Relaxed structures: Cr3Si on ZnSe(001)

The contact is strained to fit the semiconductor's face, in one or more orientations, and the learned potential PET-MAD chose the terminations. DFT then relaxed each cell, with the semiconductor's middle held.

A periodic cell with two interfaces (Cr74Se46Si24Zn38), relaxed in r2SCAN:
182
Lattice="4.0073 8.0145 0 -8.0145 4.0073 0 -4.1909 -1.0056 38.9035" pbc="T T T"
Se -4.007 2.004 0
Se 0 2.004 0
Se -4.007 6.011 0
Se 0 6.011 0
Se -4.007 10.018 0
Zn -2.004 2.004 1.417
Zn -6.011 6.011 1.417
Zn -2.004 6.011 1.417
Zn 2.004 6.011 1.417
Zn -2.004 10.018 1.417
Se -6.011 4.007 2.834
Se -2.004 4.007 2.834
Se -6.011 8.015 2.834
Se -2.004 8.014 2.834
Se 2.004 8.014 2.834
Zn -8.015 4.007 4.25
Zn -4.007 4.007 4.25
Zn 0 4.007 4.25
Zn -4.007 8.014 4.25
Zn 0 8.014 4.25
Se -0.002 2.002 5.65
Se -4.046 6.008 5.634
Se -3.957 1.998 5.654
Se 0.077 6.001 5.673
Se -4.07 10.031 5.658
Zn -1.997 5.807 6.948
Zn -2.01 10.212 6.952
Zn -1.958 2.069 7.118
Zn -6.035 6.055 7.119
Zn 2.03 5.883 7.226
Se -2.005 8.011 8.125
Se -6.209 4.048 8.464
Se -1.895 3.996 8.521
Se -6.132 7.953 8.671
Se 2.019 8.029 8.707
Zn -3.931 7.665 9.449
Zn -4.07 4.032 9.547
Zn -0.196 8.351 9.592
Zn -8.87 3.947 10.898
Se -4.86 2.178 11.092
Se -3.359 5.899 11.09
Se -1.776 2.862 11.807
Se -6.448 5.184 11.793
Se -0.043 6.922 11.808
Se -4.197 9.11 11.793
Cr -3.144 1.062 12.719
Cr -7.071 3.032 12.666
Cr -1.264 5.042 12.722
Cr -5.072 6.972 12.751
Si -5.127 2.018 13.828
Si -9.124 4.018 13.763
Si -3.132 6.031 13.848
Si -7.143 8.03 13.848
Cr -3.208 3.568 13.911
Cr -5.046 4.478 13.899
Cr 0.987 6.48 13.942
Cr -1.217 7.577 13.921
Cr -3.025 8.491 13.909
Cr -5.229 9.562 13.937
Cr -1.027 2.47 14.003
Cr -7.218 5.576 13.992
Cr -3.128 1.016 14.923
Cr -7.132 3.018 14.928
Cr -1.129 5.029 14.933
Cr -5.12 7.029 14.944
Cr -4.628 3.008 16.122
Si -2.127 3.023 16.107
Cr -8.651 4.995 16.132
Si -6.125 5.017 16.096
Cr -3.62 5.028 16.122
Cr -2.623 7.022 16.128
Si -0.119 7.027 16.089
Cr -6.644 9.013 16.138
Si -4.123 9.033 16.083
Cr -1.614 9.039 16.128
Cr -5.619 11.059 16.12
Cr -7.625 7.051 16.151
Cr -3.121 1.013 17.245
Cr -7.131 3.019 17.223
Cr -1.119 5.024 17.25
Cr -5.128 7.027 17.236
Cr -7.133 5.523 18.346
Cr 0.883 6.527 18.347
Cr -1.12 7.528 18.349
Cr -3.125 8.53 18.347
Cr -5.125 9.532 18.344
Si -5.132 2.02 18.354
Cr -1.121 2.518 18.358
Cr -3.128 3.52 18.361
Si -9.13 4.018 18.36
Cr -5.126 4.52 18.354
Si -3.128 6.026 18.353
Si -7.128 8.028 18.367
Cr -3.127 1.021 19.452
Cr -7.127 3.019 19.468
Cr -1.127 5.022 19.456
Cr -5.127 7.024 19.468
Cr -4.626 3.016 20.594
Si -2.126 3.02 20.594
Cr -8.639 5.023 20.592
Si -6.13 5.022 20.578
Cr -3.624 5.024 20.596
Cr -7.635 7.03 20.59
Cr -2.625 7.02 20.584
Si -0.119 7.027 20.569
Cr -6.635 9.029 20.579
Si -4.127 9.031 20.57
Cr -1.618 9.033 20.583
Cr -5.629 11.04 20.579
Cr -7.129 3.021 21.723
Cr -5.127 7.023 21.719
Cr -3.128 1.016 21.787
Cr -1.124 5.026 21.786
Cr -1.102 2.508 22.783
Cr -3.143 3.529 22.808
Cr -5.135 4.524 22.827
Cr -7.114 5.517 22.81
Cr 0.892 6.523 22.758
Cr -1.138 7.534 22.757
Si -7.128 8.026 22.847
Cr -3.13 8.53 22.789
Cr -5.126 9.531 22.79
Si -5.131 2.023 22.861
Si -9.13 4.018 22.853
Si -3.131 6.021 22.863
Cr -3.121 1.011 24.01
Cr -7.131 3.026 24.014
Cr -1.113 5.023 24.012
Cr -5.136 7.024 24.008
Cr -5.689 0.892 24.953
Cr -9.714 2.919 24.984
Si -2.118 3.019 25.005
Cr -8.562 5.137 24.996
Cr -7.67 6.918 25.004
Si -0.128 7.029 24.982
Cr -2.57 7.132 24.964
Cr -6.588 9.16 24.968
Cr -4.588 3.094 25.055
Cr -3.67 4.935 25.055
Si -6.108 5.013 25.134
Si -4.136 9.035 25.06
Cr -7.217 2.907 26.317
Cr -5.099 7.162 26.298
Se -9.177 4.106 27.048
Se -7.211 8.091 27.042
Se -5.178 1.851 27.092
Se -3.085 6.137 27.109
Zn -3.332 3.623 27.417
Se -4.169 9.048 27.892
Zn -10.107 4.863 29.224
Zn -6.066 8.976 29.369
Zn -6.48 0.903 29.649
Se -2.465 3.103 29.662
Se -6.307 3.16 30.293
Se -6.145 6.814 30.322
Se -2.139 6.761 30.431
Se -10.286 2.983 30.614
Zn -4.272 3.042 31.581
Zn -4.161 6.948 31.79
Zn -8.099 2.98 31.88
Zn -7.756 7.04 32.004
Zn -0.347 7.09 31.956
Se -4.18 1.122 33.207
Se -4.176 4.943 33.2
Se -8.213 5.018 33.238
Se -4.191 8.973 33.238
Se -8.202 9.022 33.262
Zn -6.194 0.998 34.653
Zn -10.202 5.005 34.653
Zn -6.194 5.005 34.653
Zn -2.187 5.005 34.653
Zn -6.194 9.013 34.653
Se -10.202 3.002 36.07
Se -6.194 3.002 36.07
Se -2.187 3.002 36.07
Se -6.194 7.009 36.07
Se -2.187 7.009 36.07
Zn -8.198 3.002 37.487
Zn -4.191 3.002 37.487
Zn -8.198 7.009 37.487
Zn -4.191 7.009 37.487
Zn -0.184 7.009 37.487
